Relaxed point defects in SrSiN2 (P21/c)

Each is one defect in a periodic cell, named by the atoms that it adds and removes. Nearby atoms may have rearranged, and its site needn't be the most stable one. Unless it was free, the lattice is the bulk crystal's, which may come from another functional.

B in place of one Si atom (BN32Si15Sr16, charge +1), loosely relaxed in r2SCAN:
64
Lattice="3.7978 -7.2718 5.0517 3.7978 7.2718 5.0517 -4.399 0 10.102" pbc="T T T"
Sr 0.559 -0.559 3.364
Sr 2.169 -4.153 4.218
Sr 2.06 3.15 4.265
N 2.748 0.684 4.571
Si 3.297 -1.005 4.674
Si 3.456 6.364 4.907
N 3.037 -6.391 5.159
N -1.156 -0.659 5.454
N 2.177 -1.932 5.585
N 2.329 5.383 5.725
N 3.668 -5.994 6.565
Sr 1.087 0.47 6.671
N 4.271 1.576 7.008
N 1.513 -4.249 7.087
Si 2.211 -2.625 7.145
N 1.677 2.964 7.093
Si 2.217 4.638 7.273
Si 3.064 -4.746 7.719
N 3.82 -3.154 7.731
Si 3.218 2.574 7.904
N 3.772 4.258 8.018
N 1.35 -1.627 8.205
N 1.092 5.495 8.234
Sr 4.309 -0.632 8.415
Sr -1.64 -0.451 8.435
Sr -0.069 -4.143 9.152
Sr 0.04 3.124 9.23
N 3.203 -5.355 9.324
N 3.145 1.968 9.503
N 0.553 0.594 9.668
Si 1.17 -1.059 9.799
Si 1.071 6.233 9.78
Si 2.12 -6.254 10.345
B -3.576 0.925 10.348
Si 2.082 1.027 10.443
N -3.143 -0.573 10.558
N 2.689 -0.637 10.618
N 0.196 -2.117 10.72
N -0.032 5.365 10.766
Sr 3.178 4.134 10.956
Sr 3.139 -3.187 11.064
Sr -1.063 0.551 11.721
Sr 4.817 0.428 11.806
N 2.068 -5.56 11.926
N 1.886 1.728 11.991
N -0.55 -4.337 12.308
Si 0.041 -2.669 12.339
N -0.683 3.147 12.371
Si -0.057 4.825 12.405
Si 1.017 -4.736 13.032
Si 0.914 2.702 13.014
N 1.508 4.364 13.108
N 1.568 -3.045 13.162
N -1.028 -1.643 13.188
Sr 2.09 -0.489 13.464
N 1.078 -5.418 14.621
N 4.358 0.653 14.625
N 0.982 2.02 14.592
N 0.443 -0.649 15.544
Si -0.108 1.036 15.477
Sr 1.145 -3.083 15.903
Sr 1.109 4.197 16.08
Sr 2.657 0.573 16.632
N 2.809 -1.292 18.384

B in place of one Si atom (BN32Si15Sr16, charge +3), loosely relaxed in r2SCAN:
64
Lattice="3.7978 -7.2718 5.0517 3.7978 7.2718 5.0517 -4.399 0 10.102" pbc="T T T"
Sr 0.578 -0.502 3.426
Sr 2.082 -4.008 4.156
Sr 2.156 3.105 4.233
N 2.757 0.648 4.614
Si 3.278 -1.037 4.777
Si 3.501 6.351 4.81
N -1.166 -0.678 5.49
N 2.175 -1.927 5.719
Sr 1.119 0.5 6.697
N 4.42 -5.534 6.887
N 1.659 3.119 6.925
N 4.231 1.675 6.978
N 1.724 -4.339 7.083
Si 2.181 4.798 7.206
Si 2.199 -2.629 7.275
Si 3.153 2.699 7.814
Si 3.255 -4.673 7.882
N 3.738 4.367 7.916
N 3.772 -2.99 8.036
N 1.069 -1.771 8.239
N 1.012 5.528 8.221
Sr -1.544 -0.619 8.397
Sr 4.399 -0.536 8.459
Sr 0.086 3.173 9.165
Sr 0.001 -4.105 9.257
N 2.98 2.143 9.428
N 3.183 -5.346 9.474
N 0.502 0.616 9.65
Si 1.151 -1.031 9.782
Si 1.073 6.22 9.784
Si 2.087 -6.286 10.414
N 2.728 -0.585 10.418
Si 2.071 1.06 10.376
N -3.222 -0.497 10.712
N 6.041 -1.504 10.811
B -3.538 0.927 10.827
N -0.009 5.333 10.774
N 0.276 -1.976 10.897
Sr 3.165 -3.109 10.962
Sr 3.25 4.164 11.009
Sr -0.939 0.448 11.886
Sr 4.689 0.529 11.942
N 2.018 1.589 12.01
N 1.939 -5.685 12.062
N -0.653 -4.286 12.108
N -0.549 3.014 12.272
Si 0.068 4.659 12.338
Si -0.036 -2.654 12.409
Si 0.803 -4.763 12.887
Si 1.031 2.579 12.989
N 1.615 4.249 13.089
N -1.123 -1.725 13.309
N 1.397 -3.221 13.381
N -0.913 5.633 13.386
Sr 2.077 -0.598 13.507
N -0.003 -5.791 14.403
N 1.016 1.913 14.564
N 4.353 0.639 14.663
Si -0.11 1.022 15.497
N 0.435 -0.672 15.625
Sr 1.058 4.095 16.037
Sr 1.094 -3.077 16.09
Sr 2.624 0.5 16.561
N 2.713 0.781 19.16

B in place of one Si atom (BN32Si15Sr16, atomic moments summing to 0.7 μB), loosely relaxed in r2SCAN:
64
Lattice="3.7978 -7.2718 5.0517 3.7978 7.2718 5.0517 -4.399 0 10.102" pbc="T T T"
Sr 0.544 -0.515 3.425
Sr 2.202 -4.199 4.218
Sr 2.168 3.164 4.193
N 2.739 0.666 4.617
Si 3.303 -1.016 4.707
Si 3.321 6.34 4.749
N -1.147 -0.654 5.491
N 2.244 -1.971 5.651
N 2.273 5.337 5.676
Sr 1.084 0.503 6.694
N 4.202 -5.655 6.815
N 4.262 1.643 6.982
N 1.641 -4.281 7.143
N 1.652 2.988 7.129
Si 2.223 -2.614 7.239
Si 2.203 4.669 7.251
Si 3.215 -4.702 7.847
Si 3.204 2.611 7.91
N 3.79 -3.018 7.968
N 3.754 4.292 8.019
N 1.183 -1.652 8.193
N 1.12 5.597 8.193
Sr -1.66 -0.508 8.441
Sr 4.356 -0.522 8.476
Sr -0.054 -4.159 9.199
Sr -0.01 3.133 9.208
N 3.193 -5.327 9.457
N 3.152 1.979 9.5
N 0.537 0.64 9.689
N 6.605 0.709 9.726
Si 1.114 -1.033 9.787
Si 1.092 6.249 9.778
Si 2.106 -6.246 10.423
Si 2.097 1.024 10.446
N 2.665 -0.653 10.553
N -3.35 -0.522 10.562
N 0.088 -2.035 10.713
N 0.016 5.306 10.709
Sr 3.197 -3.15 11.011
Sr 3.259 4.143 10.982
Sr 4.897 0.513 11.739
Sr -1.253 0.579 11.698
N 2.067 -5.585 12.015
N 2.057 1.672 12.028
N -0.58 -4.297 12.21
N -0.571 3.011 12.21
Si -0.007 -2.628 12.317
Si 0.002 4.687 12.305
Si 0.952 -4.714 13.001
Si 0.987 2.62 12.961
N 1.518 -3.029 13.144
N 1.56 4.298 13.051
N -1.072 -1.634 13.21
N -1.003 5.67 13.27
Sr 2.123 -0.509 13.501
N 0.847 -5.423 14.567
N 0.955 2.01 14.562
N 4.345 0.658 14.722
B -0.133 -6.241 15.468
Si -0.104 1.033 15.482
N 0.459 -0.647 15.567
Sr 1.049 -3.153 15.999
Sr 1.039 4.168 16.065
Sr 2.643 0.518 16.788

B in place of one Si atom (BN32Si15Sr16, charge +2, atomic moments summing to 0.7 μB), loosely relaxed in r2SCAN:
64
Lattice="3.7978 -7.2718 5.0517 3.7978 7.2718 5.0517 -4.399 0 10.102" pbc="T T T"
N 0.638 1.71 1.901
Sr 0.578 -0.493 3.409
Sr 2.101 -4.051 4.152
Sr 2.196 3.144 4.21
N 2.761 0.642 4.619
Si 3.286 -1.042 4.775
Si 3.508 6.407 4.768
N -1.168 -0.68 5.478
N 2.192 -1.94 5.72
N 2.27 5.776 5.748
Sr 1.112 0.501 6.686
N 1.659 3.121 6.92
N 4.226 1.675 6.976
N 1.73 -4.341 7.101
Si 2.188 4.807 7.183
Si 2.206 -2.635 7.28
Si 3.152 2.704 7.812
Si 3.264 -4.68 7.902
N 3.738 4.369 7.91
N 3.776 -2.988 8.049
N 1.068 -1.767 8.225
N 1.016 5.533 8.204
Sr -1.582 -0.61 8.42
Sr 4.421 -0.532 8.467
Sr 0.086 3.172 9.173
Sr -0.013 -4.124 9.262
N 2.973 2.151 9.428
N 3.159 -5.331 9.504
N 0.508 0.618 9.65
Si 1.149 -1.032 9.77
Si 1.071 6.214 9.774
Si 2.069 -6.287 10.433
N 2.731 -0.594 10.402
Si 2.079 1.054 10.375
N -3.213 -0.46 10.686
B -3.553 0.975 10.814
N -0.007 5.315 10.755
N 0.272 -1.98 10.881
Sr 3.155 -3.124 10.979
Sr 3.269 4.173 11.008
Sr -0.961 0.442 11.875
Sr 4.721 0.525 11.91
N 2.049 1.568 12.016
N 1.904 -5.715 12.082
N -0.655 -4.287 12.095
N -0.531 2.982 12.222
Si 0.056 4.642 12.328
Si -0.024 -2.666 12.396
Si 0.773 -4.787 12.934
Si 1.037 2.568 12.963
N 1.618 4.238 13.064
N -1.098 -1.724 13.305
N 1.41 -3.225 13.358
N -0.908 5.594 13.382
Sr 2.085 -0.596 13.529
N -0.021 -5.669 14.445
N 0.999 1.924 14.552
N 4.341 0.631 14.669
Si -0.103 1.02 15.497
N 0.443 -0.675 15.632
Sr 1.046 4.12 16.026
Sr 1.065 -3.12 16.067
Sr 2.647 0.463 16.636
N 2.62 0.841 19.256

B in place of one Si atom (BN64Si31Sr32, charge -1), relaxed in r2SCAN:
128
Lattice="4.399 7.2718 -10.102 4.399 -7.2718 -10.102 -9.7951 7.2718 -5.0524" pbc="T T T"
Sr -0.467 6.79 -21.923
Sr 1.15 3.131 -21.103
N -1.615 9.231 -20.863
N 4.382 1.973 -20.806
N 7.801 0.679 -20.595
Si -2.684 8.299 -19.903
N -2.131 6.617 -19.789
N 1.239 5.296 -19.604
Sr -1.576 4.141 -19.311
Sr 4.459 4.153 -19.343
Sr 6.114 0.51 -18.583
Sr 0.054 7.775 -18.592
N 3.271 1.664 -18.283
N -2.716 8.938 -18.309
N 0.643 2.985 -18.11
Si 1.202 4.666 -18.015
Si 2.198 2.611 -17.353
Si -3.785 9.88 -17.358
Si -3.839 2.554 -17.287
N 2.755 4.292 -17.254
N -3.225 11.557 -17.26
N -3.257 4.246 -17.188
N 6.119 -1.672 -17.07
N 0.13 5.615 -17.079
Sr 3.354 -0.508 -16.804
Sr -2.662 6.745 -16.789
Sr 4.961 3.12 -16.058
Sr -1.039 3.127 -16.047
N 2.167 1.976 -15.763
N -3.812 9.246 -15.765
N -3.95 1.867 -15.735
N 5.543 0.647 -15.579
N -0.459 0.657 -15.577
N -0.45 7.929 -15.581
Si 0.093 -1.025 -15.48
Si 6.107 -1.033 -15.481
Si 0.106 6.25 -15.487
B -4.917 1.018 -14.829
Si 1.096 1.03 -14.821
Si -4.889 8.301 -14.828
Si 1.105 8.303 -14.823
N 1.652 -0.651 -14.72
N -4.341 -0.584 -14.681
N -4.339 6.617 -14.728
N 1.663 6.621 -14.732
N -0.963 5.301 -14.555
N 5.069 -1.994 -14.526
Sr -3.788 4.062 -14.305
Sr 2.249 4.144 -14.269
Sr -3.765 11.483 -14.282
Sr -2.288 0.564 -13.584
Sr 3.858 0.515 -13.509
Sr -2.135 7.789 -13.515
N -4.996 1.62 -13.376
N 1.082 1.68 -13.237
N -4.93 8.926 -13.233
N 1.074 8.93 -13.23
N 4.432 -4.296 -13.058
N -1.559 2.994 -13.063
Si -1.006 -2.605 -12.961
N 4.449 2.986 -13.049
Si -1.004 4.675 -12.962
N -1.55 10.253 -13.046
Si 5.007 -2.632 -12.936
Si 5.008 4.67 -12.946
Si -5.987 2.572 -12.38
Si -0.004 2.614 -12.306
Si -6 9.878 -12.299
Si 0.012 9.887 -12.29
N 0.549 -2.973 -12.195
N -5.438 4.268 -12.226
N 0.553 4.298 -12.204
N -5.444 11.556 -12.198
N 3.943 -1.652 -12.024
N -2.084 -1.648 -12.042
N -2.068 5.623 -12.022
N 3.974 5.629 -11.989
Sr 1.131 -0.505 -11.756
Sr -4.847 6.74 -11.76
Sr 1.188 6.765 -11.709
Sr -3.253 3.136 -11
Sr 2.769 3.151 -10.985
Sr 2.846 -4.229 -10.913
N -0.036 1.987 -10.712
N -6.038 9.251 -10.703
Si -2.108 -1.02 -10.451
N -2.663 0.662 -10.536
N 3.35 0.662 -10.536
N -2.65 7.931 -10.523
Si 3.9 -1.025 -10.432
Si -2.096 6.251 -10.431
Si 3.945 6.318 -10.391
Si -1.105 1.031 -9.783
Si -7.103 8.302 -9.758
Si -1.09 8.301 -9.769
N -0.548 -0.648 -9.694
N -6.539 6.621 -9.68
N -0.541 6.618 -9.671
N 2.824 -1.961 -9.492
N -3.17 5.297 -9.502
N 2.852 5.312 -9.492
Sr -5.961 4.145 -9.229
Sr 0.048 4.15 -9.212
Sr 1.66 0.51 -8.477
Sr -4.361 7.775 -8.457
N -1.133 1.654 -8.185
N -7.135 8.938 -8.168
N 2.219 -4.278 -8.014
N -3.753 2.984 -8.012
N 2.242 2.981 -8.009
Si 2.797 -2.612 -7.906
Si -3.197 4.666 -7.91
Si 2.8 4.665 -7.911
Si -2.2 2.61 -7.252
N -1.639 4.289 -7.159
N 1.737 -1.653 -6.966
N -4.253 5.619 -6.971
Sr -1.051 -0.51 -6.682
Sr -7.125 6.799 -6.643
Sr -5.441 3.131 -5.941
Sr 0.553 3.123 -5.925
N -2.23 1.986 -5.657
N 1.137 0.654 -5.466
Si 1.698 -1.025 -5.375
N -5.37 5.281 -4.457
N 0.63 -1.985 -4.445
Sr -2.155 4.143 -4.122
Sr -0.54 0.511 -3.374
